Relaxed structures: Im-3m Na(110) on Pmn21 WTe2(001)

5 cells of Na(110) on 3 of WTe2(001), with [1-1-3] along [110]; the film is strained by +4.0% and +2.4% in the plane and −2.3% along its normal. The learned potential PET-MAD placed the film on the substrate, for up to three pairs of terminations. DFT then relaxed up to 6 Å on each side of the interface, with the rest of the substrate held and the rest of the film rigid, and the same atoms of each slab alone.

The interface (Na20Te24W12), relaxed in r2SCAN+rVV10:
56
Lattice="3.4966 6.2794 0 -6.9933 6.2794 0 0 0 35.84" pbc="T T F"
Te -1.74 1.878 6.746
Te -5.237 8.157 6.746
Te -1.74 8.157 6.746
Te -3.493 4.989 7.354
Te 0.004 4.989 7.354
Te -3.493 11.268 7.354
W 0.007 2.506 8.721
W -3.49 8.785 8.721
W 0.007 8.785 8.721
W -5.247 6.552 8.933
W -1.75 6.552 8.933
W 1.747 6.552 8.933
Te -1.752 4.063 10.288
Te 1.744 4.063 10.288
Te -1.753 10.343 10.288
Te 0 0.895 10.91
Te -3.497 7.175 10.91
Te 0 7.175 10.91
Te -3.452 10.895 13.883
Te -0.051 4.497 14.034
Te -3.528 4.553 13.955
Te -1.795 7.749 14.521
Te -5.183 7.784 14.483
Te 1.676 7.683 14.597
W 1.893 3.978 15.891
W -1.787 10.236 15.931
W -1.895 3.908 15.977
W -6.865 6.226 16.052
W -3.501 6.179 16.141
W -0.236 6.168 16.124
Te 0.028 2.43 17.385
Te -0.103 8.611 17.515
Te -3.515 8.687 17.489
Te 1.736 5.664 17.944
Te -5.276 5.6 18.113
Te -1.829 5.478 18.177
Na -0.135 2.233 20.436
Na -3.624 3.602 20.365
Na -3.528 7.263 20.353
Na -3.713 10.696 20.414
Na 0.049 6.289 20.591
Na -1.874 4.803 23.317
Na -5.383 6.052 23.263
Na -1.864 8.577 23.309
Na 1.601 3.545 23.377
Na 1.671 7.359 23.434
Na -0.104 2.283 26.334
Na -3.601 3.539 26.334
Na -0.104 6.05 26.334
Na -3.601 7.306 26.334
Na -3.601 11.074 26.334
Na 1.644 3.543 29.223
Na -1.852 4.798 29.223
Na -5.349 6.054 29.223
Na 1.644 7.31 29.223
Na -1.852 8.566 29.223

The strained slab of Im-3m Na(110) alone (Na20), relaxed in r2SCAN+rVV10:
20
Lattice="3.4966 6.2794 0 -6.9933 6.2794 0 0 0 22.4" pbc="T T F"
Na -0.099 2.296 6.894
Na -3.596 3.555 6.885
Na -0.096 6.061 6.902
Na -3.596 7.314 6.897
Na -3.596 11.09 6.897
Na 1.647 3.542 9.735
Na -1.846 4.797 9.731
Na -5.338 6.053 9.732
Na 1.655 7.301 9.732
Na -1.845 8.572 9.73
Na -0.092 2.278 12.627
Na -3.588 3.534 12.627
Na -0.092 6.046 12.627
Na -3.588 7.302 12.627
Na -3.588 11.069 12.627
Na 1.657 3.538 15.515
Na -1.84 4.794 15.515
Na -5.337 6.05 15.515
Na 1.657 7.306 15.515
Na -1.84 8.562 15.515
